Relaxed structures from a DFT study of Al on Ga's site at the threading mixed (a+c) dislocation in GaN (P63mc)

They can include metastable forms and reference structures, such as a clean host or a free molecule. Learned potentials proposed many of the starting structures, and made any amorphous part.

Carriers that the clean core traps (336 Ga and 336 N atoms, charge -1, net moment 0.9 μB), relaxed in r2SCAN:
672
Lattice="19.2073 -19.3712 2.4399 18.9034 19.3712 -3.2153 0 0 10.3674" pbc="T T T"
N 16.957 11.996 -1.867
N 21.711 9.215 -1.774
N 20.171 11.985 -1.757
N 23.338 11.995 -1.793
N 15.485 14.846 -1.809
N 18.732 14.77 -1.658
Ga 13.678 10.167 -1.556
N 21.923 14.762 -1.636
Ga 28.043 7.449 -1.505
Ga 26.451 10.163 -1.37
N 20.63 17.536 -1.432
N 17.455 17.573 -1.442
Ga 16.893 10.119 -1.276
Ga 15.339 12.949 -1.318
Ga 24.913 7.425 -1.199
Ga 23.299 10.159 -1.178
Ga 24.938 12.915 -1.185
Ga 26.621 4.717 -1.124
Ga 18.547 7.35 -1.138
Ga 21.757 7.388 -1.082
Ga 20.114 10.133 -1.147
Ga 18.573 12.899 -1.128
Ga 21.774 12.907 -1.089
Ga 17.156 15.699 -0.999
Ga 20.339 4.612 -0.907
Ga 23.513 4.647 -0.934
Ga 20.36 15.671 -0.938
Ga 28.59 2.09 -0.793
Ga 25.461 1.912 -0.691
Ga 19.083 18.451 -0.713
Ga 35.335 0.975 -0.629
Ga 32.201 1.266 -0.617
Ga 19.145 1.82 -0.615
Ga 22.305 1.864 -0.626
Ga 30.314 -0.511 -0.491
N 32.567 4.785 -0.372
Ga 21.061 -0.928 -0.289
Ga 24.222 -0.89 -0.319
Ga 27.362 -0.809 -0.336
N 7.072 4.641 -0.286
Ga 12.852 0.542 -0.129
Ga 34.168 3.786 -0.115
N 10.339 4.577 -0.124
N 8.856 7.398 -0.069
Ga 26.213 -3.633 0.021
Ga 9.881 0.841 0.024
Ga 3.566 0.918 0.049
Ga 6.731 0.911 0.035
N 31.307 -4.392 0.117
N 10.52 10.21 0.094
Ga 29.486 -3.554 0.232
N 12.113 7.329 0.212
Ga 16.793 -3.799 0.321
Ga 5.441 3.695 0.26
Ga 8.649 3.665 0.324
N 29.556 4.798 0.27
N 13.694 4.419 0.383
Ga 7.209 6.47 0.449
N 27.982 7.471 0.435
N 13.723 10.18 0.417
Ga 11.918 3.582 0.543
Ga 10.426 6.415 0.631
N 15.33 7.283 0.588
N 26.407 10.184 0.574
Ga 31.275 -6.288 0.723
N 12.205 -4.77 0.729
Ga 31.19 4.07 0.716
N 24.892 7.419 0.747
N 16.919 10.123 0.689
N 15.378 12.969 0.65
Ga 15.398 -6.586 0.837
N 26.595 4.691 0.818
N 18.567 7.33 0.825
N 20.117 10.135 0.81
N 23.279 10.167 0.772
N 18.575 12.918 0.832
N 24.895 12.946 0.764
N 10.644 -7.436 0.885
N 17.141 4.501 0.937
Ga 29.608 6.603 0.887
N 21.762 7.375 0.872
Ga 12.08 9.208 0.86
N 21.751 12.928 0.864
N 33.484 -1.651 1.001
N 23.527 4.623 1.018
Ga 13.669 6.289 1.008
N 17.139 15.728 0.962
N 20.327 15.704 1.018
Ga 13.844 -9.269 1.075
N 20.37 4.58 1.053
Ga 28.019 9.274 1.062
Ga 13.695 12.055 1.07
N 7.551 -7.387 1.236
Ga 13.847 -4.052 1.188
Ga 33.128 -3.534 1.248
N 28.645 2.01 1.158
Ga 15.276 9.173 1.186
N 19.044 18.494 1.241
Ga 12.277 -6.581 1.337
N 9.225 -4.666 1.266
N 35.356 1.032 1.33
N 32.233 1.347 1.322
N 19.175 1.775 1.345
N 22.337 1.831 1.331
N 25.497 1.875 1.268
Ga 26.502 6.534 1.317
Ga 24.878 9.25 1.343
Ga 16.933 11.981 1.35
N 30.295 -0.528 1.435
N 16.02 1.624 1.363
Ga 28.195 3.837 1.409
Ga 16.951 6.398 1.407
Ga 18.509 9.199 1.405
Ga 23.339 11.992 1.441
Ga 15.455 14.8 1.403
Ga 10.693 -9.239 1.501
N 6.159 -4.608 1.494
Ga 23.371 6.479 1.522
Ga 21.716 9.225 1.456
Ga 20.157 11.977 1.469
N 11.199 -1.986 1.561
N 24.246 -0.926 1.636
N 27.374 -0.851 1.613
Ga 15.627 3.499 1.607
Ga 20.19 6.45 1.552
Ga 18.705 14.745 1.564
Ga 21.903 14.746 1.593
N 8.055 -1.852 1.68
N 14.761 -1.375 1.706
N 17.907 -1.065 1.729
N 21.085 -0.969 1.668
Ga 35.142 -0.854 1.743
Ga 25.139 3.733 1.685
Ga 9.164 -6.504 1.78
Ga 10.831 -3.824 1.849
N 4.894 -1.833 1.757
N 12.835 0.567 1.802
Ga 18.819 3.649 1.752
Ga 22.002 3.697 1.774
N 34.143 3.869 1.819
Ga 17.43 17.534 1.782
Ga 20.602 17.512 1.795
N 23.032 -3.713 1.947
Ga 32.114 -0.58 1.882
N 19.875 -3.754 2.025
N 26.237 -3.673 1.982
N 3.591 0.942 2.004
N 6.753 0.938 1.989
N 9.893 0.879 1.976
Ga 23.973 0.949 2.049
Ga 27.155 1.034 1.988
Ga 30.353 1.465 2.024
N 23.065 -14.725 2.121
Ga 7.766 -3.709 2.132
Ga 17.676 0.823 2.114
Ga 20.811 0.908 2.084
Ga 33.847 2.015 2.128
N 19.898 -14.72 2.192
N 24.824 -11.968 2.25
N 21.623 -6.489 2.191
N 24.816 -6.459 2.17
N 29.498 -3.553 2.174
N 5.464 3.718 2.217
N 21.628 -11.98 2.271
N 23.268 -9.225 2.261
N 26.484 -9.196 2.317
N 28.056 -6.398 2.318
N 16.772 -3.886 2.259
Ga 4.629 -3.692 2.252
Ga 14.656 0.574 2.254
N 8.676 3.697 2.286
N 16.783 -14.654 2.387
N 18.474 -11.968 2.435
N 20.093 -9.247 2.362
N 18.474 -6.54 2.377
Ga 19.559 -1.887 2.445
Ga 22.72 -1.841 2.387
Ga 25.884 -1.791 2.378
Ga 29.047 -1.666 2.351
Ga 12.875 -1.395 2.404
Ga 9.703 -1.004 2.381
Ga 6.518 -0.931 2.447
N 7.229 6.488 2.409
Ga 19.606 -18.452 2.524
Ga 16.393 -2.038 2.537
Ga 3.345 -0.925 2.487
N 11.946 3.593 2.499
N 31.067 3.766 2.534
N 16.937 -9.257 2.623
N 10.46 6.432 2.598
Ga 21.474 -15.685 2.723
N 31.343 -6.294 2.701
Ga 21.494 -4.623 2.692
Ga 24.669 -4.583 2.666
Ga 11.561 1.701 2.706
Ga 2.043 1.846 2.732
Ga 5.21 1.85 2.708
Ga 8.383 1.818 2.718
Ga 18.336 -15.676 2.839
N 15.334 -11.935 2.757
Ga 23.239 -7.371 2.844
N 15.341 -6.563 2.776
Ga 27.926 -4.493 2.789
N 29.545 6.541 2.825
N 12.116 9.202 2.833
Ga 20.062 -12.919 2.943
Ga 23.222 -12.908 2.851
Ga 21.697 -10.153 2.939
Ga 24.875 -10.125 2.91
Ga 26.444 -7.325 2.897
Ga 18.39 -4.684 2.862
Ga 7.096 4.614 2.936
Ga 32.672 4.687 2.875
Ga 28.084 -10.111 3.031
N 13.786 -9.24 3.015
Ga 20.09 -7.41 2.954
N 13.728 -3.785 3.009
N 13.735 6.304 2.985
N 27.97 9.245 3.003
N 13.719 12.069 3.043
Ga 18.553 -10.163 3.122
Ga 29.679 -7.269 3.135
Ga 10.354 4.533 3.09
Ga 8.85 7.381 3.148
Ga 16.939 -12.885 3.181
N 12.203 -11.894 3.204
Ga 16.969 -7.44 3.239
N 33.125 -3.528 3.205
N 15.309 9.174 3.158
N 12.214 -6.529 3.276
Ga 15.319 -4.724 3.333
N 28.097 3.745 3.347
N 26.448 6.489 3.26
N 24.852 9.233 3.289
Ga 10.489 10.198 3.306
N 16.957 11.996 3.317
N 10.636 -9.207 3.443
Ga 31.372 -4.428 3.359
N 16.981 6.377 3.374
Ga 12.08 7.301 3.422
N 18.526 9.195 3.366
N 21.711 9.215 3.41
N 20.171 11.985 3.427
N 23.338 11.995 3.391
N 15.485 14.846 3.375
Ga 15.414 -10.143 3.452
N 15.549 3.514 3.541
Ga 29.7 4.745 3.515
N 20.182 6.426 3.51
N 23.339 6.448 3.473
N 18.732 14.77 3.526
N 21.923 14.762 3.547
Ga 13.83 -12.803 3.6
N 25.072 3.68 3.632
Ga 13.759 4.423 3.63
Ga 13.678 10.167 3.628
Ga 13.84 -7.445 3.674
N 9.105 -6.464 3.723
N 35.11 -0.812 3.696
N 18.776 3.617 3.71
N 21.952 3.653 3.728
Ga 28.042 7.449 3.679
N 17.455 17.573 3.742
N 10.736 -3.741 3.784
N 32.085 -0.564 3.818
Ga 15.295 7.291 3.798
Ga 26.451 10.163 3.813
N 20.63 17.536 3.752
Ga 12.265 -10.107 3.873
N 27.087 0.976 3.948
Ga 16.893 10.119 3.907
Ga 15.339 12.949 3.866
Ga 12.351 -4.728 3.974
N 20.757 0.857 4.038
N 23.909 0.895 4.005
N 30.289 1.358 3.963
Ga 18.547 7.35 4.046
Ga 24.913 7.425 3.985
Ga 20.114 10.133 4.036
Ga 23.299 10.159 4.005
Ga 24.938 12.915 3.998
Ga 10.708 -7.416 4.13
N 7.7 -3.661 4.078
N 17.626 0.783 4.063
N 33.842 2.095 4.077
Ga 26.621 4.717 4.06
Ga 21.757 7.388 4.101
Ga 18.573 12.899 4.056
Ga 21.774 12.907 4.095
N 4.58 -3.654 4.204
Ga 33.465 -1.728 4.221
N 14.621 0.547 4.188
Ga 17.09 4.553 4.15
Ga 23.513 4.647 4.25
Ga 17.156 15.699 4.184
Ga 20.36 15.671 4.246
N 22.668 -1.893 4.341
N 25.834 -1.847 4.333
N 28.973 -1.753 4.306
N 12.823 -1.325 4.34
N 9.643 -0.954 4.341
Ga 20.339 4.612 4.277
N 19.508 -1.942 4.399
N 3.296 -0.883 4.441
N 6.461 -0.886 4.403
Ga 28.591 2.09 4.391
N 19.629 -18.42 4.48
Ga 7.576 -7.386 4.476
Ga 9.255 -4.691 4.51
N 16.391 -2.116 4.488
Ga 25.461 1.912 4.493
Ga 19.083 18.451 4.471
N 21.443 -4.665 4.644
N 24.64 -4.619 4.626
Ga 35.335 0.975 4.555
Ga 32.201 1.266 4.566
Ga 15.991 1.714 4.584
Ga 19.145 1.82 4.569
Ga 22.305 1.864 4.558
N 21.491 -15.661 4.677
Ga 6.152 -4.623 4.729
Ga 30.314 -0.511 4.693
N 11.497 1.779 4.664
N 1.996 1.888 4.685
N 5.165 1.889 4.663
N 8.341 1.864 4.675
N 18.342 -15.642 4.788
N 23.23 -12.892 4.806
N 23.218 -7.387 4.799
N 18.314 -4.742 4.807
N 27.914 -4.547 4.758
Ga 11.149 -2.071 4.794
Ga 27.362 -0.809 4.847
N 32.567 4.785 4.812
N 20.055 -12.902 4.892
N 21.682 -10.151 4.89
N 24.879 -10.122 4.867
N 20.045 -7.43 4.901
N 26.445 -7.342 4.861
Ga 8.025 -1.884 4.907
Ga 14.735 -1.285 4.944
Ga 21.061 -0.928 4.894
Ga 24.222 -0.89 4.865
N 7.072 4.641 4.898
N 28.106 -10.112 4.997
Ga 4.866 -1.855 4.985
Ga 17.886 -0.998 4.951
N 16.91 -12.86 5.123
N 18.518 -10.162 5.066
N 29.713 -7.287 5.108
Ga 12.852 0.542 5.055
Ga 34.168 3.786 5.069
N 10.339 4.577 5.06
N 8.856 7.398 5.115
Ga 18.092 -17.506 5.243
N 16.901 -7.471 5.182
Ga 23.011 -3.679 5.174
Ga 26.213 -3.633 5.204
Ga 9.881 0.841 5.208
Ga 3.566 0.918 5.232
Ga 6.731 0.911 5.218
N 15.202 -4.813 5.271
N 31.308 -4.392 5.301
Ga 19.863 -3.712 5.257
N 10.52 10.21 5.277
Ga 19.952 -14.756 5.427
Ga 23.103 -14.752 5.351
N 15.358 -10.159 5.393
Ga 21.624 -6.462 5.423
Ga 24.801 -6.431 5.397
Ga 29.486 -3.553 5.416
Ga 5.441 3.695 5.443
N 12.113 7.329 5.395
N 13.764 -12.84 5.54
Ga 21.66 -11.991 5.504
Ga 24.838 -11.977 5.475
Ga 23.276 -9.215 5.491
Ga 26.474 -9.19 5.539
Ga 28.022 -6.376 5.537
Ga 16.793 -3.799 5.505
Ga 8.649 3.665 5.507
N 29.556 4.798 5.454
Ga 16.857 -14.707 5.628
Ga 20.12 -9.238 5.599
N 13.766 -7.479 5.614
Ga 18.496 -6.51 5.617
N 13.694 4.419 5.567
Ga 7.209 6.47 5.633
N 27.982 7.471 5.619
N 13.723 10.18 5.601
Ga 18.527 -11.987 5.674
Ga 11.918 3.582 5.727
N 12.203 -10.135 5.812
Ga 10.426 6.415 5.815
N 15.33 7.283 5.771
N 26.407 10.184 5.758
N 15.378 12.97 5.834
Ga 16.985 -9.266 5.865
Ga 31.275 -6.288 5.907
N 12.205 -4.77 5.912
Ga 31.19 4.07 5.899
N 24.892 7.419 5.931
N 16.919 10.123 5.873
N 24.895 12.946 5.947
Ga 15.401 -11.971 5.998
Ga 15.398 -6.586 6.021
N 26.595 4.691 6.002
N 18.567 7.33 6.009
Ga 12.08 9.208 6.044
N 20.117 10.135 5.993
N 23.279 10.167 5.956
N 18.575 12.918 6.016
N 21.751 12.928 6.048
N 10.644 -7.435 6.069
N 17.141 4.501 6.121
Ga 29.608 6.603 6.07
N 21.762 7.375 6.056
N 17.139 15.728 6.145
N 33.484 -1.651 6.184
N 20.37 4.58 6.237
N 23.527 4.623 6.201
Ga 13.669 6.289 6.191
Ga 28.018 9.274 6.246
N 20.327 15.704 6.202
Ga 13.844 -9.269 6.259
N 28.645 2.01 6.341
Ga 13.695 12.055 6.253
Ga 12.273 -11.932 6.447
N 7.551 -7.387 6.42
N 9.225 -4.666 6.45
Ga 13.847 -4.052 6.372
Ga 33.128 -3.534 6.431
Ga 15.276 9.173 6.37
N 19.044 18.494 6.425
Ga 12.277 -6.581 6.521
N 35.356 1.032 6.514
N 32.233 1.347 6.505
N 16.02 1.624 6.547
N 19.175 1.775 6.528
N 22.337 1.831 6.515
N 25.497 1.875 6.451
Ga 26.502 6.534 6.5
Ga 24.878 9.25 6.526
Ga 16.933 11.981 6.534
N 30.295 -0.527 6.619
Ga 28.195 3.837 6.593
Ga 16.951 6.398 6.591
Ga 18.509 9.199 6.588
Ga 21.716 9.225 6.64
Ga 23.339 11.992 6.624
Ga 15.455 14.8 6.587
Ga 10.693 -9.239 6.685
N 6.159 -4.608 6.678
N 11.199 -1.986 6.745
Ga 20.19 6.45 6.736
Ga 23.371 6.479 6.706
Ga 20.157 11.977 6.653
Ga 18.705 14.745 6.747
N 24.246 -0.926 6.82
N 27.374 -0.851 6.796
Ga 15.627 3.499 6.791
Ga 21.903 14.746 6.776
N 8.055 -1.852 6.864
N 4.894 -1.833 6.941
N 14.761 -1.375 6.89
N 17.907 -1.065 6.913
N 21.085 -0.969 6.851
Ga 35.142 -0.855 6.927
Ga 18.819 3.649 6.936
Ga 25.139 3.733 6.869
Ga 9.164 -6.504 6.964
Ga 10.831 -3.823 7.033
N 12.835 0.567 6.986
Ga 22.002 3.697 6.958
N 34.143 3.869 7.003
Ga 17.43 17.534 6.966
Ga 20.602 17.512 6.979
N 23.032 -3.713 7.13
Ga 32.114 -0.58 7.066
N 18.045 -17.456 7.197
N 19.875 -3.754 7.208
N 26.237 -3.673 7.166
N 3.591 0.942 7.188
N 6.753 0.938 7.173
N 9.893 0.879 7.159
Ga 23.973 0.949 7.233
Ga 27.155 1.034 7.172
Ga 30.353 1.465 7.207
N 23.065 -14.725 7.305
Ga 7.766 -3.709 7.316
Ga 17.676 0.823 7.297
Ga 20.811 0.908 7.268
Ga 33.847 2.015 7.312
N 19.899 -14.72 7.376
N 24.824 -11.968 7.433
N 23.268 -9.225 7.445
N 21.623 -6.489 7.375
N 24.816 -6.459 7.354
N 16.772 -3.886 7.443
Ga 4.629 -3.692 7.436
N 29.498 -3.553 7.358
Ga 14.656 0.574 7.438
N 5.464 3.718 7.401
N 21.628 -11.98 7.454
N 20.093 -9.247 7.546
N 26.484 -9.196 7.501
N 28.056 -6.397 7.502
Ga 29.047 -1.666 7.535
N 8.676 3.697 7.47
N 16.783 -14.654 7.571
N 18.474 -11.968 7.619
N 18.474 -6.54 7.56
Ga 19.559 -1.887 7.628
Ga 22.72 -1.841 7.57
Ga 25.884 -1.791 7.562
Ga 12.875 -1.394 7.588
Ga 9.703 -1.003 7.565
Ga 6.518 -0.931 7.631
N 7.229 6.488 7.593
Ga 19.606 -18.452 7.708
Ga 16.393 -2.038 7.721
Ga 3.345 -0.925 7.67
N 11.946 3.593 7.683
N 31.067 3.764 7.717
N 16.937 -9.257 7.807
Ga 24.669 -4.583 7.85
N 10.46 6.432 7.781
Ga 21.474 -15.685 7.907
N 15.335 -11.935 7.94
N 31.343 -6.294 7.884
Ga 21.494 -4.623 7.876
Ga 11.561 1.701 7.889
Ga 2.043 1.846 7.915
Ga 5.21 1.85 7.891
Ga 8.383 1.818 7.902
Ga 18.336 -15.676 8.023
Ga 23.222 -12.908 8.035
Ga 23.239 -7.371 8.028
N 15.341 -6.563 7.96
Ga 18.39 -4.684 8.046
Ga 27.926 -4.493 7.972
N 29.545 6.541 8.009
N 12.116 9.202 8.017
Ga 20.062 -12.919 8.127
Ga 21.697 -10.153 8.123
Ga 24.875 -10.125 8.093
Ga 20.09 -7.41 8.138
Ga 26.444 -7.325 8.081
Ga 7.096 4.614 8.12
Ga 32.672 4.686 8.059
Ga 28.084 -10.111 8.215
N 13.787 -9.24 8.199
N 13.728 -3.785 8.192
N 13.735 6.304 8.169
N 27.97 9.245 8.187
N 13.719 12.069 8.227
Ga 18.553 -10.163 8.305
Ga 29.679 -7.269 8.319
Ga 10.354 4.533 8.274
Ga 8.85 7.381 8.331
N 15.309 9.174 8.342
Ga 16.939 -12.885 8.365
N 12.203 -11.894 8.388
Ga 16.969 -7.44 8.423
N 33.125 -3.528 8.389
N 26.448 6.489 8.444
N 12.214 -6.529 8.46
Ga 15.319 -4.724 8.517
Ga 31.371 -4.428 8.543
N 28.098 3.745 8.531
N 24.852 9.233 8.473
Ga 10.489 10.198 8.489
Ga 15.414 -10.143 8.635
N 10.636 -9.207 8.626
N 16.981 6.377 8.557
Ga 12.08 7.302 8.606
N 18.526 9.195 8.55
N 15.549 3.514 8.724
Ga 29.701 4.745 8.699
N 20.182 6.426 8.693
N 23.339 6.448 8.657
Ga 13.83 -12.803 8.784
N 25.072 3.68 8.816
Ga 13.759 4.423 8.814
Ga 13.84 -7.445 8.858
N 9.105 -6.464 8.907
N 35.109 -0.812 8.879
N 18.776 3.617 8.894
N 21.952 3.653 8.911
N 10.736 -3.741 8.968
N 32.085 -0.564 9.002
Ga 15.295 7.291 8.982
Ga 12.265 -10.107 9.057
N 27.087 0.976 9.132
N 30.289 1.358 9.147
Ga 12.351 -4.728 9.158
N 17.626 0.783 9.247
N 20.757 0.857 9.222
N 23.909 0.895 9.189
Ga 10.708 -7.416 9.313
N 7.7 -3.661 9.262
N 33.842 2.095 9.261
Ga 17.09 4.553 9.334
N 4.58 -3.654 9.387
Ga 33.465 -1.728 9.404
N 14.621 0.547 9.371
N 22.668 -1.893 9.525
N 25.834 -1.847 9.517
N 28.973 -1.754 9.489
N 12.823 -1.325 9.524
N 9.643 -0.954 9.524
N 19.508 -1.942 9.583
N 3.296 -0.883 9.625
N 6.461 -0.886 9.587
N 19.629 -18.42 9.664
Ga 7.576 -7.386 9.66
Ga 9.255 -4.691 9.693
N 16.391 -2.116 9.672
N 21.443 -4.665 9.828
N 24.64 -4.619 9.81
Ga 15.991 1.714 9.768
N 11.497 1.779 9.848
N 5.165 1.889 9.846
N 21.491 -15.661 9.86
Ga 6.152 -4.623 9.913
N 27.914 -4.547 9.942
N 1.996 1.888 9.869
N 8.341 1.864 9.859
N 18.342 -15.642 9.972
N 23.23 -12.892 9.99
N 23.218 -7.387 9.983
N 26.445 -7.342 10.044
N 18.314 -4.742 9.991
Ga 11.149 -2.071 9.978
N 20.055 -12.902 10.076
N 21.682 -10.151 10.074
N 24.879 -10.122 10.051
N 20.045 -7.43 10.085
Ga 8.025 -1.884 10.09
Ga 14.735 -1.285 10.128
Ga 17.886 -0.998 10.134
N 18.518 -10.162 10.25
N 28.106 -10.112 10.181
Ga 4.866 -1.855 10.169
N 16.91 -12.86 10.306
N 29.713 -7.287 10.292
Ga 18.092 -17.506 10.427
N 16.901 -7.471 10.366
Ga 19.863 -3.712 10.441
Ga 23.011 -3.679 10.358
Ga 23.103 -14.752 10.534
N 15.202 -4.813 10.455
Ga 19.952 -14.756 10.61
N 15.358 -10.159 10.577
Ga 21.624 -6.462 10.607
Ga 24.801 -6.431 10.58
N 13.764 -12.84 10.723
Ga 21.66 -11.991 10.687
Ga 24.838 -11.977 10.659
Ga 23.276 -9.215 10.674
Ga 26.474 -9.19 10.723
Ga 28.022 -6.376 10.721
Ga 16.857 -14.707 10.812
Ga 20.12 -9.238 10.782
N 13.766 -7.479 10.798
Ga 18.496 -6.51 10.801
Ga 18.527 -11.987 10.858
N 12.203 -10.135 10.996
Ga 16.985 -9.266 11.048
Ga 15.401 -11.972 11.182
Ga 12.273 -11.932 11.631
N 18.045 -17.456 12.381
